Relaxed structures from a DFT study of C on O's site next to C on O's site in HfO2 (P21/c); on the O site with 4 Hf at 2.14 to 2.25 Å and the O site with 3 Hf at 2.04 to 2.14 Å

They can include metastable forms, forms that only their symmetry keeps from distorting, and reference structures, such as a clean host or a free molecule. Many lattices were held, and may come from another functional. Learned potentials proposed many of the starting structures, and made any amorphous part.

A supercell with the defect (2 C, 48 Hf and 94 O atoms, charge -2), relaxed in r2SCAN:
144
Lattice="-4.2489 10.3633 -5.2169 4.2489 10.3633 5.2169 11.0918 -5.1816 -5.2374" pbc="T T T"
Hf 7.62 5.313 -9.03
O 6.13 6.487 -7.988
O 6.658 9.001 -7.743
O 6.656 3.848 -7.613
O 8.447 6.035 -7.062
O 8.521 0.889 -7.037
O 3.358 6.078 -7.004
O 8.465 11.168 -7.02
Hf 5.135 10.199 -6.75
Hf 5.079 4.982 -6.705
Hf 7.327 2.352 -6.265
Hf 7.306 7.532 -6.349
Hf 2.193 7.58 -6.3
O 9.002 -1.688 -6.039
O 3.914 3.468 -6.004
O 9.021 3.458 -6.008
O 9.027 8.605 -6.044
O -1.284 8.66 -6.04
O 3.914 8.668 -6.026
C 9.659 13.689 -5.981
O 10.839 -3.782 -5.42
O 10.857 1.28 -5.376
O 10.829 6.407 -5.36
O 5.726 1.252 -5.301
O 0.619 6.448 -5.346
O 5.737 6.451 -5.336
O 10.87 11.42 -5.275
O 0.615 11.61 -5.329
O 5.705 11.607 -5.317
C 10.892 14.256 -5.227
O 6.22 3.927 -5.059
O 1.078 9.106 -5.116
O 6.244 9.1 -5.136
O 8.055 1.714 -4.396
O 2.939 6.916 -4.408
O 8.044 6.885 -4.43
O -2.189 12.04 -4.447
O 2.928 12.098 -4.395
O 7.979 12.131 -4.371
Hf 9.772 -2.36 -4.155
Hf -0.522 7.979 -4.17
Hf 4.665 8.001 -4.157
Hf 4.701 13.154 -4.174
Hf 4.656 2.81 -4.111
Hf 9.806 2.784 -4.119
Hf 9.756 7.979 -4.138
Hf -0.488 13.151 -4.132
Hf 9.716 13.123 -3.891
Hf 11.96 5.404 -3.755
Hf 6.868 0.212 -3.673
Hf 11.982 0.23 -3.71
Hf 1.753 5.412 -3.704
Hf 6.894 5.389 -3.68
Hf 11.994 10.544 -3.711
Hf 1.744 10.575 -3.703
Hf 6.843 10.58 -3.735
Hf 6.873 15.77 -3.689
O 3.491 14.691 -3.452
O 8.572 -0.879 -3.419
O 3.479 4.324 -3.41
O 8.615 4.291 -3.406
O -1.707 9.46 -3.425
O 3.472 9.496 -3.434
O 8.596 9.511 -3.442
O 8.524 14.658 -3.311
O 10.389 1.279 -2.801
O 5.301 1.344 -2.701
O 0.19 6.526 -2.743
O 5.313 6.515 -2.727
O 10.385 6.509 -2.743
O 0.173 11.687 -2.726
O 5.301 11.692 -2.727
O 5.301 16.889 -2.732
O 10.461 11.624 -2.636
O 5.781 -1.333 -2.495
O 10.976 3.847 -2.518
O 0.694 3.883 -2.507
O 5.791 3.853 -2.473
O 0.645 9.033 -2.518
O 5.794 9.025 -2.534
O 10.893 9.011 -2.5
O 0.672 14.195 -2.494
O 5.782 14.209 -2.518
O 12.687 6.086 -1.854
O 2.512 0.89 -1.843
O 7.614 0.871 -1.792
O 7.632 6.034 -1.796
O 2.497 6.053 -1.797
O 2.486 11.204 -1.802
O 7.625 11.244 -1.818
O 2.472 16.414 -1.806
Hf -0.943 10.138 -1.55
Hf 4.184 15.356 -1.556
Hf 4.184 -0.233 -1.522
Hf 9.38 4.935 -1.529
Hf -0.873 4.976 -1.521
Hf 4.227 4.979 -1.513
Hf 4.222 10.143 -1.544
Hf 9.329 10.144 -1.519
Hf -0.889 15.292 -1.509
Hf 1.352 2.401 -1.106
Hf 6.437 2.375 -1.069
Hf 6.437 7.547 -1.101
Hf 1.32 7.576 -1.104
Hf 11.54 7.565 -1.095
Hf 1.313 12.723 -1.092
Hf 6.441 12.751 -1.109
Hf 1.115 17.968 -1.066
Hf 11.977 2.547 -1.037
O 3.056 3.475 -0.804
O 8.172 3.457 -0.814
O 3.061 8.619 -0.837
O 8.156 8.627 -0.831
O 3.046 13.813 -0.845
O 4.88 11.624 -0.153
O 4.866 6.446 -0.11
O 9.975 6.445 -0.125
O 5.371 9.112 0.047
O 5.349 3.923 0.123
O 10.531 3.949 0.089
O 0.248 3.969 0.104
O 0.247 9.1 0.096
O 10.462 9.11 0.111
O 0.263 14.186 0.137
O 5.362 14.305 0.091
O 2.051 6.939 0.83
O 7.174 6.918 0.797
O 12.301 6.898 0.786
O 2.072 12.102 0.792
O 7.193 12.103 0.78
O 2.046 17.246 0.792
Hf 3.797 13.196 1.041
Hf 3.784 8.015 1.098
Hf 8.9 7.982 1.074
Hf 6.008 5.406 1.54
Hf 6.029 10.574 1.466
O 2.631 9.589 1.677
O 2.599 4.288 1.795
O 7.76 9.52 1.762
O 2.633 14.67 1.796
O 4.516 11.775 2.413
O 4.4 6.501 2.493
O 4.99 9.072 2.597
Hf 3.393 10.328 3.556
